Relaxed structures: amorphous SiO2/HfO2 with an oxide layer of 75% Nd and 25% Nb

Each slab has the added oxide between SiO2 below and HfO2 above. Learned potentials melted, quenched and relaxed it. DFT then relaxed only its middle, for up to 12 steps.

A slab (Hf24Nb2Nd6O110Si24), relaxed in r2SCAN:
166
Lattice="10.5 0 0 0 10.5 0 0 0 30" pbc="T T F"
O 4.05 3.231 5.46
O 6.595 4.036 5.533
O 1.349 4.02 5.713
O 7.47 6.649 5.723
O 6.12 1.372 5.87
O 3.249 5.728 5.943
O 5.039 7.69 5.878
Si 5.555 2.891 6.045
O 9.084 4.483 6.131
O 6.96 9.418 6.08
Si 2.902 4.169 6.193
Si 7.578 5.099 6.297
Si 6.583 7.89 6.359
O 8.576 0.774 6.551
Si 0.034 3.964 6.697
Si 3.808 7.034 6.707
Si 7.029 0.372 6.806
O 2.605 8.134 6.817
O 0.534 10.145 7.049
O 0.008 2.388 7.085
Si 9.966 0.881 7.361
O 5.448 2.96 7.651
Si 1.488 8.949 7.703
O 2.979 3.756 7.784
O 6.995 5.216 7.832
O 0.316 5.029 7.888
O 6.71 7.757 7.984
O 4.504 6.445 8.081
O 0.514 7.755 8.258
O 6.599 0.377 8.43
Si 4.164 3.02 8.608
Si 6.077 6.374 8.551
O 2.411 9.719 8.788
O 9.461 0.794 8.891
Si 0.559 6.25 8.899
O 3.743 1.508 9.016
Si 7.808 1.171 9.408
O 7.333 2.753 9.648
Si 3.003 0.333 9.778
O 1.895 6.048 9.78
O 9.775 6.279 9.939
O 4.712 3.647 9.99
O 6.315 5.592 10.01
Si 6.315 3.938 10.374
O 1.783 1.043 10.589
O 4.13 10.11 10.685
O 7.859 0.478 10.864
O 9.262 8.691 10.949
Si 2.241 6.458 11.326
Si 9.692 7.17 11.283
O 3.14 7.794 11.3
O 5.828 8.01 11.314
Si 4.437 8.736 11.486
Si 8.84 10.04 11.759
O 0.744 7 11.944
O 6.358 3.724 11.957
O 10.246 0.249 12.115
Si 1.2 0.925 12.088
O 2.843 5.279 12.192
O 8.777 6.714 12.535
O 1.059 2.346 12.847
O 2.32 0.061 12.86
Nd 4.398 3.862 13.101
O 4.547 9.228 13.088
O 8.001 9.822 13.128
Nd 6.761 7.783 13.378
O 4.689 1.415 13.466
Si 3.774 0.105 13.575
O 9.037 2.888 13.713
Si 0.069 2.656 14.138
Nd 10.436 6.168 14.124
O 5.801 5.678 14.207
Nd 7.384 1.467 14.259
O 0.76 4.063 14.693
O 2.172 6.205 15.06
O 3.335 10.228 15.096
O 0.071 1.446 15.205
O 6.129 3.344 15.333
O 3.234 3.664 15.307
Si 6.653 4.918 15.376
O 8.231 5.233 15.523
O 6.134 8.25 15.644
Si 2.039 4.738 15.773
O 9.931 7.209 16.006
O 8.112 0.455 16.167
Nd 4.165 7.215 16.26
Nb 3.056 0.301 16.847
O 5.898 5.355 16.79
O 4.526 1.486 16.907
Hf 4.562 3.507 16.945
Hf 10.002 0.657 16.979
O 0.824 4.767 17.006
O 3.201 5.205 17.149
O 1.749 1.692 17.204
Hf 9.447 5.812 17.223
O 1.079 9.813 17.36
O 3.53 9.054 17.475
Nd 7.011 9.129 17.556
O 8.356 4.284 18.317
O 8.115 7.006 18.409
O 9.012 9.914 18.376
O 9.976 1.892 18.613
O 5.37 7.129 18.644
O 3.128 3.395 18.734
O 5.662 3.685 18.67
Hf 1.84 5.21 18.822
Hf 6.655 5.466 18.872
O 3.15 0.42 18.968
O 10.484 6.065 19.031
O 2.529 7.122 18.973
Hf 1.847 9.101 19.099
Hf 1.607 1.986 19.208
O 5.721 9.827 19.481
O 0.73 3.724 19.893
Hf 9.239 3.509 19.971
O 0.906 0.308 20.079
O 0.235 8.488 20.117
Hf 9.432 0.021 20.211
Hf 4.16 7.006 20.241
Hf 9.254 7.205 20.237
Hf 4.44 3.555 20.336
Nb 4.516 0.296 20.371
O 5.506 5.395 20.541
O 5.514 1.827 20.551
O 8.465 1.805 20.732
O 2.994 5.287 20.663
O 8.271 5.328 20.676
O 3.308 8.909 20.716
O 8.214 8.876 20.771
O 2.983 1.987 20.851
O 4.231 0.102 22.412
O 9.48 0.103 22.405
O 4.229 3.598 22.413
O 9.478 3.599 22.407
O 4.226 7.096 22.406
O 9.476 7.098 22.401
O 1.701 0.101 22.606
O 6.948 0.097 22.602
O 1.698 3.599 22.606
O 6.948 3.596 22.605
O 1.695 7.099 22.595
O 6.946 7.098 22.595
Hf 8.064 1.848 22.89
Hf 2.815 1.851 22.896
Hf 8.062 5.348 22.884
Hf 2.812 5.351 22.89
Hf 2.812 8.848 22.888
Hf 8.062 8.848 22.882
Hf 0.226 0.098 23.993
Hf 5.477 0.095 23.997
Hf 0.223 3.599 23.995
Hf 5.476 3.597 23.998
Hf 0.223 7.098 23.987
Hf 5.475 7.096 23.99
O 1.369 1.849 24.42
O 6.621 1.845 24.416
O 4.178 1.851 24.376
O 9.427 1.851 24.367
O 6.62 5.349 24.412
O 1.368 5.351 24.414
O 4.177 5.351 24.367
O 9.425 5.354 24.363
O 1.37 8.846 24.412
O 4.178 8.847 24.362
O 6.622 8.844 24.412
O 9.427 8.849 24.358

A slab (Hf24Nb2Nd6O110Si24), relaxed in r2SCAN:
166
Lattice="10.5 0 0 0 10.5 0 0 0 29" pbc="T T F"
O 5.556 5.339 5.052
O 2.915 6.08 5.079
O 3.831 10.454 5.092
O 4.749 7.971 5.173
O 6.627 9.704 5.195
O 1.243 9.675 5.326
O 7.293 3.114 5.604
Si 4.431 6.442 5.558
O 9.223 9.119 5.594
Si 5.069 9.499 5.631
O 1.045 4.351 5.713
O 0.517 7.113 5.711
Si 2.395 0.167 5.89
O 1.891 1.73 5.945
O 9.864 2.401 6.016
Si 1.555 5.878 5.968
Si 6.113 4.17 6.051
Si 0.204 8.68 6.103
Si 7.862 9.688 6.272
Si 0.844 2.901 6.449
O 4.822 3.277 6.523
Si 8.362 2.306 6.582
O 8.015 0.734 6.761
O 4.457 6.346 7.172
O 5.171 9.845 7.23
O 6.718 4.893 7.389
O 2.683 10.059 7.376
O 1.917 5.953 7.55
O 7.599 8.615 7.487
O 0.293 8.938 7.71
Si 4.509 2.993 8.102
O 8.348 3.036 8.053
O 0.941 3.118 8.063
Si 3.371 5.82 8.234
Si 4.021 10.445 8.212
O 3.85 1.557 8.301
Si 7.117 3.914 8.633
O 3.652 4.265 8.652
O 5.865 2.986 8.997
Si 7.577 9.225 9.017
Si 0.017 9.689 9.125
O 8.962 10.012 9.172
O 0.618 0.709 9.338
O 3.502 6.869 9.437
Si 0.797 2.385 9.518
O 6.515 10.354 9.619
O 3.78 9.849 9.705
O 7.771 4.668 9.894
O 10.103 3.334 10.178
O 0.292 8.486 10.252
O 7.389 8.305 10.383
O 1.997 2.561 10.533
Si 9.083 4.405 10.804
O 1.515 6.227 11.029
Si 3.057 6.667 10.959
O 9.559 5.964 11.197
Si 0.209 7.172 11.242
Si 6.756 9.681 11.154
Si 3.789 9.585 11.295
O 4.004 5.548 11.562
O 3.101 8.131 11.682
O 5.298 9.461 11.825
O 8.69 3.661 12.204
O 6.101 4.087 12.188
O 7.686 10.365 12.228
O 2.911 0.042 12.268
Nd 2.082 2.204 12.697
Si 4.669 4.634 12.71
O 0.184 7.74 12.768
Si 7.354 3.674 13.139
O 3.803 3.411 13.186
O 0.452 0.772 13.848
Nd 1.782 9.174 13.807
O 4.894 5.696 13.957
O 7.569 4.926 14.129
Nd 9.01 6.598 14.081
O 7.063 2.469 14.167
Nd 7.735 0.209 14.459
O 7.813 8.363 14.579
O 3.56 8.07 14.728
O 2.474 5.67 15.007
Si 3.843 6.499 14.962
O 1.666 2.86 15.09
Nb 0.612 1.277 15.673
O 5.962 9.854 15.747
O 2.096 0.03 15.813
O 10.341 5.978 15.832
Nd 6.315 4.312 16.008
O 9.631 10.441 16.019
Hf 1.254 4.585 16.181
Hf 6.635 8.017 16.191
O 10.044 2.866 16.287
O 7.722 6.293 16.289
O 4.851 6.445 16.28
O 4.316 2.975 16.596
Nd 4.036 9.921 17.033
O 8.033 8.495 17.589
O 7.975 4.252 17.747
O 2.545 5.133 17.695
Hf 9.218 6.342 17.661
O 0.464 1.147 17.935
O 8.35 1.143 18.031
O 5.688 1.253 18.033
O 10.494 8.007 18.038
O 5.528 8.103 18.014
O 0.07 4.707 18.073
Hf 9.535 9.919 18.083
O 2.911 8.19 18.171
Hf 9.417 2.855 18.282
O 5.315 4.619 18.268
Nb 4.383 2.619 18.364
Hf 4.176 6.487 18.423
O 3.24 0.9 18.565
O 8.009 6.392 19.325
O 2.786 3.095 19.493
Hf 1.557 4.768 19.538
Hf 1.435 7.964 19.519
Hf 6.982 1.063 19.59
Hf 1.611 1.302 19.583
Hf 6.907 4.618 19.561
Hf 6.889 8.251 19.553
O 8.267 9.817 19.737
O 8.066 2.911 19.872
O 2.813 6.345 19.916
O 0.634 9.899 19.872
O 5.554 2.842 20.035
O 0.293 2.893 19.964
O 5.552 6.474 20.03
O 0.278 6.369 20.063
O 5.702 9.895 20.067
O 1.501 1.145 21.685
O 6.751 1.145 21.683
O 1.502 4.645 21.687
O 6.752 4.646 21.685
O 1.505 8.14 21.69
O 6.752 8.143 21.686
O 9.473 1.144 21.877
O 4.224 1.153 21.879
O 9.475 4.648 21.881
O 4.223 4.655 21.881
O 9.476 8.144 21.88
O 4.224 8.15 21.88
Hf 0.089 2.896 22.168
Hf 5.339 2.903 22.167
Hf 0.093 6.396 22.172
Hf 5.342 6.402 22.169
Hf 0.09 9.895 22.168
Hf 5.339 9.901 22.166
Hf 8.002 1.144 23.267
Hf 2.754 1.151 23.269
Hf 8.004 4.645 23.27
Hf 2.754 4.652 23.273
Hf 2.756 8.149 23.274
Hf 8.005 8.144 23.27
O 1.458 2.901 23.643
O 6.708 2.899 23.641
O 1.462 6.396 23.648
O 6.712 6.397 23.643
O 1.458 9.901 23.642
O 6.707 9.899 23.642
O 3.9 2.903 23.693
O 9.149 2.893 23.691
O 3.906 6.403 23.7
O 9.154 6.397 23.698
O 3.9 9.902 23.692
O 9.149 9.895 23.692

A slab (Hf24Nb2Nd6O110Si24), relaxed in r2SCAN:
166
Lattice="10.5 0 0 0 10.5 0 0 0 29" pbc="T T F"
O 7.792 6.409 5.075
O 9.318 0.576 5.189
O 6.5 4.325 5.228
O 5.131 6.697 5.184
O 0.735 9.336 5.213
O 4.4 3.028 5.266
O 9.634 3.344 5.359
O 7.236 1.981 5.514
O 1.735 3.892 5.451
O 2.828 7.731 5.473
Si 6.416 5.857 5.65
O 10.344 5.91 5.566
Si 8.843 1.992 5.849
Si 5.953 2.95 5.83
O 9.013 8.357 5.829
Si 9.833 9.723 5.925
Si 0.259 4.372 5.97
Si 9.035 6.769 6.031
Si 2.049 9.017 6.07
Si 3.193 3.701 6.179
O 2.794 10.474 6.178
Si 3.943 6.858 6.286
O 3.531 5.275 6.66
O 3.059 2.506 7.301
O 6.294 5.914 7.279
O 9.304 1.963 7.418
O 5.747 2.725 7.419
Si 2.815 0.906 7.53
O 4.352 7.884 7.522
O 9.842 10.011 7.525
O 0.318 4.396 7.597
O 8.743 6.346 7.604
O 1.593 8.544 7.553
O 1.346 0.961 8.221
Si 10.226 0.905 8.252
O 3.918 0.04 8.416
Si 7.461 5.685 8.381
O 7.516 4.09 8.698
Si 4.238 8.947 8.788
Si 6.166 3.136 8.887
O 1.4 6.483 8.883
Si 0.845 4.986 9.005
Si 1.566 8.039 9.101
O 4.818 3.772 9.488
O 2.143 4.139 9.462
O 7.208 6.512 9.739
O 2.987 8.496 9.714
O 5.573 8.645 9.708
O 9.707 1.012 9.766
O 6.62 1.907 9.83
O 10.138 4.983 10.039
Si 3.406 3.54 10.237
O 0.51 8.563 10.255
O 4.593 6.22 10.37
Si 5.875 7.19 10.408
O 3.09 2.035 10.689
Si 9.712 1.2 11.36
Si 6.677 2.173 11.432
Nd 8.923 4.236 11.604
O 0.117 2.465 11.795
O 6.617 3.75 11.753
O 3.494 4.285 11.758
Si 0.423 8.923 11.842
O 8.224 1.733 11.883
O 6.152 6.996 12.043
O 10.025 10.264 12.02
O 5.621 1.26 12.182
Nb 4.664 5.765 12.36
O 1.865 9.25 12.511
O 4.463 9.427 12.612
Nd 2.338 2.318 12.726
O 10.239 7.749 12.739
O 3.365 7.071 12.845
Si 3.187 8.66 13.246
Si 5.155 0.207 13.32
O 9.467 5.328 13.507
O 3.842 0.977 14.014
Si 10.276 6.714 13.993
O 0.848 1.281 14.104
O 4.741 5.247 14.152
O 6.34 10.361 14.31
O 1.211 6.227 14.478
O 3.173 8.662 14.866
O 7.203 3.828 15.092
O 9.315 7.038 15.291
Nd 7.591 1.385 15.41
Hf 8.739 4.859 15.415
Nd 3.203 6.415 15.413
Nb 0.543 1.533 15.828
O 2.323 2.715 15.837
O 9.786 3.193 15.832
O 9.624 0.304 15.984
Hf 3.701 1.209 16.049
O 5.507 1.901 16.009
O 1.775 0.167 16.716
Nd 5.902 3.792 17.249
Nd 9.279 8.781 17.154
O 3.791 5.06 17.353
O 8.127 5.094 17.362
O 7.311 10.295 17.42
O 4.271 10.28 17.527
O 7.341 7.621 17.617
O 4.137 7.71 17.588
O 0.939 7.808 17.56
O 7.869 2.413 17.691
O 0.633 4.94 17.681
O 3.898 2.396 17.812
O 0.627 2.351 17.856
Hf 2.516 9.009 17.901
Hf 2.327 3.729 18.05
Hf 5.885 8.974 18.065
Hf 9.492 3.672 18.176
O 9.539 10.438 18.953
Hf 7.669 1.015 19.141
O 5.916 5.263 19.105
Hf 4.15 6.282 19.166
Hf 7.684 6.325 19.168
Hf 0.649 6.419 19.173
Hf 4.269 1.111 19.309
Hf 0.66 0.994 19.354
O 2.368 10.38 19.361
O 2.419 5.185 19.492
O 9.415 7.635 19.5
O 5.92 10.343 19.547
O 5.911 2.36 19.602
O 9.39 5.121 19.561
O 2.448 7.731 19.628
O 2.367 2.459 19.739
O 5.836 7.712 19.694
O 9.405 2.371 19.756
O 0.651 1.287 21.34
O 4.148 1.288 21.34
O 7.649 1.289 21.342
O 0.651 6.539 21.332
O 4.152 6.54 21.332
O 7.653 6.54 21.334
O 0.651 3.814 21.53
O 4.148 3.814 21.527
O 7.65 3.816 21.53
O 0.651 9.066 21.53
O 4.156 9.067 21.529
O 7.654 9.068 21.526
Hf 2.399 2.697 21.822
Hf 5.899 2.7 21.819
Hf 9.399 2.699 21.821
Hf 2.403 7.951 21.813
Hf 5.904 7.951 21.813
Hf 9.401 7.95 21.816
Hf 0.651 0.034 22.924
Hf 4.154 0.034 22.923
Hf 7.653 0.035 22.923
Hf 0.652 5.287 22.917
Hf 4.15 5.287 22.915
Hf 7.651 5.287 22.917
O 2.399 1.327 23.298
O 5.896 1.332 23.296
O 9.403 1.33 23.296
O 2.401 4.137 23.347
O 5.899 4.141 23.341
O 9.4 4.139 23.345
O 2.4 6.58 23.285
O 5.901 6.582 23.287
O 9.404 6.58 23.289
O 2.404 9.385 23.343
O 5.906 9.388 23.345
O 9.399 9.386 23.348

A slab (Hf24Nb2Nd6O110Si24), relaxed in r2SCAN:
166
Lattice="10.5 0 0 0 10.5 0 0 0 30" pbc="T T F"
O 3.676 7.601 5.463
O 3.082 10.198 5.597
O 5.307 5.463 5.678
O 2.122 2.226 5.759
O 2.661 4.949 5.753
O 0.123 4.007 5.955
O 5.762 9.239 5.97
Si 3.829 6.07 6.06
Si 4.127 9.036 6.142
O 0.396 0.261 6.188
O 7.866 4.524 6.212
O 7.292 7.121 6.203
Si 1.979 0.696 6.335
O 8.884 2.026 6.313
Si 1.704 3.715 6.316
O 8.358 9.813 6.267
Si 9.169 3.607 6.637
Si 6.698 5.622 6.559
Si 7.172 8.71 6.636
Si 9.377 0.523 6.765
O 3.804 6.419 7.643
O 4.008 9.13 7.758
O 2.336 0.606 7.93
O 1.901 3.538 7.919
O 6.119 5.39 8.111
O 9.402 3.874 8.222
O 7.287 8.563 8.27
O 9.405 0.626 8.392
O 8.967 6.445 8.506
Si 4.685 5.792 8.834
Si 3.455 10.267 8.754
Si 9.754 5.168 9.127
O 0.86 5.498 9.179
Si 8.414 7.812 9.18
O 4.608 0.813 9.277
Si 2.044 4.321 9.317
O 3.614 4.747 9.484
O 9.598 8.851 9.596
Si 9.649 10.464 9.828
O 2.68 9.475 9.947
O 5.142 6.702 10.126
O 0.546 0.419 10.534
O 7.688 7.396 10.536
O 1.779 3.319 10.563
O 9.129 4.749 10.551
O 8.431 0.463 10.822
Si 4.788 0.687 10.908
O 5.821 9.885 11.006
Si 6.33 6.865 11.245
Si 1.952 10.275 11.175
O 3.281 0.747 11.562
O 5.958 1.645 11.627
Si 7.028 0.301 11.659
O 6.758 5.312 11.726
Si 8.347 4.965 11.93
Si 1.74 3.416 12.193
O 0.977 4.828 12.435
O 1.398 9.509 12.45
O 6.222 7.669 12.591
O 8.28 3.609 12.835
O 9.19 6.064 12.795
O 0.957 2.24 13.003
O 3.172 3.319 12.962
O 7.506 10.286 13.091
Si 0.062 5.555 13.546
Nd 9.979 0.39 13.56
O 4.479 9.394 13.745
Nd 5.324 4.002 13.781
O 4.258 6.016 13.89
Hf 6.216 8.924 14.161
O 0.883 6.635 14.347
Nd 2.438 8.498 14.338
Si 8.639 3.546 14.474
Hf 2.419 2.239 14.744
O 10.014 4.457 14.673
O 8.845 1.991 14.774
O 1.286 0.468 14.947
O 4.435 2.33 15.138
O 7.4 4.226 15.242
Si 4.561 6.393 15.431
O 8.959 9.562 15.417
O 5.954 7.322 15.51
O 2.273 3.921 15.744
O 6.24 10.463 15.688
O 4.957 4.939 16.104
O 0.864 8.558 16.148
O 3.234 9.811 16.068
O 3.336 7.097 16.198
Si 9.777 8.643 16.532
Nd 0.951 5.785 16.62
Nb 4.674 0.317 16.666
O 2.901 1.566 16.819
O 9.239 7.138 16.781
Nd 8.266 0.785 16.892
O 0.108 1.813 16.906
Nd 7.2 5.944 17.124
Hf 1.444 10.498 17.059
Hf 3.873 3.425 17.16
O 5.266 1.858 17.774
O 9.954 9.74 17.798
O 4.885 9.565 18.041
O 9.822 4.316 18.148
O 2.173 3.7 18.407
O 2.203 6.3 18.386
O 5.511 6.869 18.445
O 2.285 9.206 18.427
O 7.49 9.881 18.445
Nb 0.273 2.587 18.608
O 5.302 4.162 18.567
Hf 3.671 7.623 18.645
O 1.472 1.101 18.988
O 9.299 1.515 19.179
O 7.676 5.954 19.427
Hf 5.459 2.403 19.899
Hf 5.848 9.859 19.887
Hf 8.963 10.089 19.939
Hf 2.177 5.041 20.041
O 4.15 0.838 20.09
Hf 9.336 5.048 20.084
Hf 5.719 5.43 20.067
Hf 2.349 10.243 20.141
O 6.862 1.016 20.221
O 0.393 6.112 20.227
O 3.819 6.241 20.262
O 3.913 8.802 20.44
O 0.357 3.511 20.479
O 7.013 3.713 20.547
O 0.323 9.412 20.497
O 3.926 3.644 20.613
O 7.433 8.812 20.63
O 2.092 4.867 22.186
O 5.594 4.87 22.187
O 9.083 4.868 22.189
O 2.09 10.115 22.181
O 5.59 10.118 22.175
O 9.081 10.117 22.178
O 2.095 2.338 22.374
O 5.591 2.341 22.38
O 9.09 2.341 22.377
O 2.093 7.588 22.377
O 5.596 7.587 22.38
O 9.092 7.587 22.377
Hf 0.343 3.454 22.666
Hf 3.843 3.454 22.668
Hf 7.341 3.458 22.671
Hf 0.342 8.703 22.662
Hf 3.845 8.702 22.661
Hf 7.343 8.704 22.661
Hf 2.092 0.865 23.764
Hf 5.591 0.863 23.764
Hf 9.089 0.867 23.763
Hf 2.094 6.117 23.769
Hf 5.595 6.117 23.774
Hf 9.092 6.118 23.773
O 0.344 4.821 24.141
O 3.843 4.82 24.143
O 0.335 10.07 24.134
O 3.844 10.068 24.134
O 7.337 10.071 24.135
O 0.343 2.011 24.186
O 3.84 2.01 24.193
O 7.341 2.013 24.193
O 7.34 4.821 24.151
O 0.343 7.263 24.192
O 3.844 7.262 24.191
O 7.345 7.266 24.196

A slab (Hf24Nb2Nd6O110Si24), relaxed in r2SCAN:
166
Lattice="10.5 0 0 0 10.5 0 0 0 30" pbc="T T F"
O 2.317 4.683 5.448
O 4.77 3.497 5.642
O 10.159 4.002 5.611
O 4.715 6.122 5.719
O 7.372 3.883 6
Si 3.841 4.795 6.041
O 1.594 2.268 6.222
Si 1.159 3.825 6.237
O 6.919 7.622 6.253
O 6.469 1.469 6.474
Si 6.066 3.047 6.525
O 2.811 0.039 6.594
Si 8.874 3.632 6.562
O 8.157 9.908 6.595
Si 5.41 7.195 6.729
O 4.389 8.449 6.797
O 8.982 2.022 6.856
O 9.612 7.793 7.009
Si 8.081 8.376 7.136
Si 7.846 0.887 7.151
Si 2.26 1.358 7.371
Si 3.17 9.232 7.488
O 3.602 4.779 7.64
O 1.856 8.238 7.654
O 1.033 4.197 7.823
O 8.996 4.578 7.885
O 5.712 3.369 8.097
Si 0.318 7.854 8.13
O 3.384 2.216 8.183
O 5.585 6.609 8.244
O 1.217 0.791 8.473
Si 4.162 3.597 8.582
O 7.768 0.681 8.737
Si 10.361 4.846 8.738
O 7.567 8.204 8.696
O 0.245 6.421 8.903
O 3.718 9.927 8.864
O 10.392 9.069 9.106
Si 6.353 7.434 9.444
Si 0.686 10.399 9.708
O 5.608 0.911 9.973
O 4.006 3.938 10.093
O 5.515 8.634 10.104
Si 4.731 10.037 10.116
Si 7.205 1.18 10.175
O 10.074 4.191 10.163
O 7.792 2.676 10.452
O 10.204 0.804 10.639
O 6.845 6.476 10.604
O 1.663 9.623 10.721
Si 8.914 3.632 11.184
O 7.452 0.355 11.576
Nd 0.083 7.673 11.56
O 4.113 10.127 11.602
Si 4.196 3.917 11.708
O 8.222 4.849 11.936
O 5.601 4.646 11.987
Si 6.812 5.688 12.05
Si 10.378 1.31 12.207
O 2.975 4.87 12.159
O 8.705 8.576 12.226
O 4.193 2.451 12.303
O 9.747 2.78 12.281
O 1.421 1.173 12.639
O 0.588 5.824 12.551
Nb 2.432 10.057 12.639
Si 8.212 9.975 12.778
O 1.429 8.653 13.111
O 9.542 0.359 13.212
Si 1.854 5.19 13.267
O 6.779 6.563 13.365
Nd 5.399 1.038 13.501
O 3.555 10.141 14.119
O 7.284 10.091 14.088
O 1.585 3.894 14.281
O 6.263 3.006 14.435
O 2.546 6.057 14.517
Si 2.356 4.733 15.503
Nd 7.05 6.81 15.57
O 4.616 1.353 15.786
O 3.818 4.113 15.857
O 9.353 5.842 15.86
Nb 5.423 3.069 16.044
O 8.793 8.221 16.276
Nd 8.621 10.487 16.273
Nd 3.888 9.737 16.4
Nd 8.919 3.59 16.505
O 10.237 1.611 16.602
O 6.614 4.7 16.604
Si 10.01 7.157 16.586
O 0.863 8.074 16.574
O 5.825 8.529 16.592
O 7.088 1.801 16.721
O 1.371 4.953 16.724
O 5.135 3.136 18.222
O 10.166 6.708 18.217
O 2.354 10.197 18.208
O 10.264 10.148 18.336
Hf 0.786 1.55 18.382
O 10.253 3.45 18.366
O 5.048 6.669 18.418
O 7.518 6.732 18.406
O 7.606 10.193 18.412
O 5.051 10.337 18.367
O 2.24 3.119 18.491
O 7.684 3.35 18.604
O 2.257 6.771 18.62
Hf 6.376 1.471 18.745
Hf 1.147 4.982 18.736
Hf 6.27 4.997 18.733
Hf 6.2 8.442 18.654
Hf 1.041 8.505 18.668
Hf 3.647 3.14 19.94
O 10.051 1.525 19.988
Hf 3.712 6.704 19.978
Hf 8.867 6.754 19.959
Hf 8.954 10.189 19.968
Hf 3.613 10.301 19.958
Hf 9.017 3.341 20.059
O 4.798 4.871 20.137
O 10.08 8.421 20.14
O 4.777 8.512 20.106
O 4.851 1.511 20.194
O 10.105 5.104 20.204
O 2.283 1.399 20.386
O 7.567 1.435 20.409
O 2.327 4.926 20.42
O 7.528 5.059 20.436
O 7.534 8.493 20.382
O 2.27 8.62 20.387
O 3.436 3.238 22.085
O 8.687 3.235 22.088
O 3.432 6.745 22.083
O 8.684 6.734 22.087
O 3.438 10.237 22.081
O 8.69 10.23 22.089
O 0.911 3.238 22.277
O 6.163 3.237 22.282
O 0.908 6.739 22.276
O 6.159 6.737 22.279
O 0.913 10.237 22.276
O 6.164 10.236 22.282
Hf 2.029 1.488 22.566
Hf 7.279 1.486 22.575
Hf 2.025 4.99 22.567
Hf 7.276 4.988 22.573
Hf 2.028 8.488 22.565
Hf 7.277 8.486 22.572
Hf 4.692 3.236 23.669
Hf 9.944 3.235 23.67
Hf 4.689 6.738 23.667
Hf 9.941 6.736 23.669
Hf 4.691 10.235 23.666
Hf 9.946 10.234 23.668
O 3.4 1.489 24.038
O 8.652 1.488 24.044
O 3.396 4.992 24.038
O 8.65 4.988 24.043
O 3.399 8.493 24.039
O 8.65 8.485 24.045
O 0.592 1.485 24.09
O 5.84 1.486 24.095
O 0.59 4.987 24.092
O 5.837 4.987 24.095
O 0.592 8.487 24.092
O 5.839 8.484 24.095
